Relaxed surfaces of Li2O5Ni4 (P63mc)

Miller indices refer to the conventional cell with roughly a = 3.0 Å, c = 24.7 Å. A slab's termination, or an adsorbate's site, needn't be the most stable one. Unless it was free, the lattice is the bulk crystal's, which may come from another functional.

A (10-16) slab (20 Li, 40 Ni and 50 O atoms, net moment 0.2 μB), relaxed in r2SCAN+rVV10+U with the first 40 atoms held:
110
Lattice="2.9921 0 0 0 29.2276 0 0 0 24.8933" pbc="T T F"
O 0 28.038 10.486
Ni 0 11.965 10.59
Ni 1.496 26.579 10.59
O 0 25.11 10.687
O 0 18.845 10.831
Ni 1.496 23.645 10.787
O 1.496 7.546 10.873
O 0 22.159 10.873
Ni 1.496 14.434 11.12
Li 1.496 21.184 11.281
O 0 10.037 11.418
Ni 0 16.907 11.654
Li 0 4.328 11.912
O 1.496 12.505 11.949
Li 1.496 18.942 11.912
Li 1.496 6.111 12.012
Ni 0 8.113 12.25
O 1.496 3.312 12.294
Ni 0 1.834 12.386
O 1.496 0.36 12.479
O 0 14.973 12.479
Ni 0 28.128 12.583
O 1.496 26.659 12.68
Ni 1.496 10.587 12.784
Ni 0 25.201 12.784
O 1.496 23.732 12.881
O 1.496 17.466 13.025
Ni 0 22.267 12.981
O 0 6.167 13.068
O 1.496 20.781 13.068
Ni 0 13.055 13.314
Li 0 19.806 13.475
O 1.496 8.659 13.613
Ni 1.496 15.529 13.848
Li 1.496 2.95 14.106
O 0 11.127 14.143
Li 0 17.563 14.106
Li 0 4.732 14.206
Ni 1.496 6.734 14.444
O 0 1.933 14.488
O 0 12.636 7.227
Li 1.496 22.19 7.329
Li 0 6.786 7.396
Ni 0 19.519 7.413
Li 1.496 9.033 7.551
O 1.496 5.876 7.798
O 1.496 15.279 7.791
Ni 0 4.42 8.038
Ni 0 11.044 8.003
O 1.496 3.005 8.134
Ni 1.496 13.437 8.249
O 0 17.885 8.241
O 1.496 0.135 8.328
Ni 0 1.569 8.264
O 1.496 20.564 8.263
O 0 8.896 8.49
O 1.496 23.614 8.543
O 1.496 26.489 8.514
Ni 0 27.948 8.454
Ni 0 25.09 8.609
Ni 0 15.825 8.849
Li 0 22.648 9.119
O 1.496 11.248 9.313
Ni 1.496 18.182 9.5
Li 1.496 5.661 9.666
Li 0 20.34 9.656
Li 0 7.493 9.761
O 0 13.844 9.773
O 0 4.68 10.087
Ni 1.496 9.451 10.079
Ni 1.496 3.176 10.213
O 0 1.723 10.294
O 1.496 16.339 10.275
Ni 1.496 0.266 10.421
O 1.496 13.599 14.639
Ni 1.496 0.493 14.688
O 0 28.216 14.66
O 0 25.266 14.829
Ni 1.496 26.747 14.769
Ni 0 9.246 14.9
O 0 22.338 15.033
Ni 1.496 23.797 14.971
O 0 16.103 15.191
O 0 19.349 15.237
Ni 1.496 20.822 15.18
O 1.496 4.826 15.26
Ni 1.496 11.808 15.56
Li 1.496 18.247 15.682
O 0 7.331 15.819
Ni 0 14.3 16.026
O 1.496 9.739 16.278
Li 1.496 2.38 16.441
Ni 0 4.62 16.559
Ni 0 28.206 16.723
O 1.496 0.372 16.843
O 1.496 26.751 16.814
O 0 12.068 16.905
Ni 0 25.325 16.894
Ni 1.496 7.912 16.997
O 1.496 23.886 17.015
Li 1.496 16.36 17.126
Ni 0 22.421 17.093
O 1.496 20.99 17.208
Ni 0 19.481 17.337
O 0 3.045 17.356
O 1.496 14.523 17.372
Ni 0 10.295 17.482
O 1.496 18.26 17.518
Li 0 1.259 17.726
Li 0 13.61 18.133
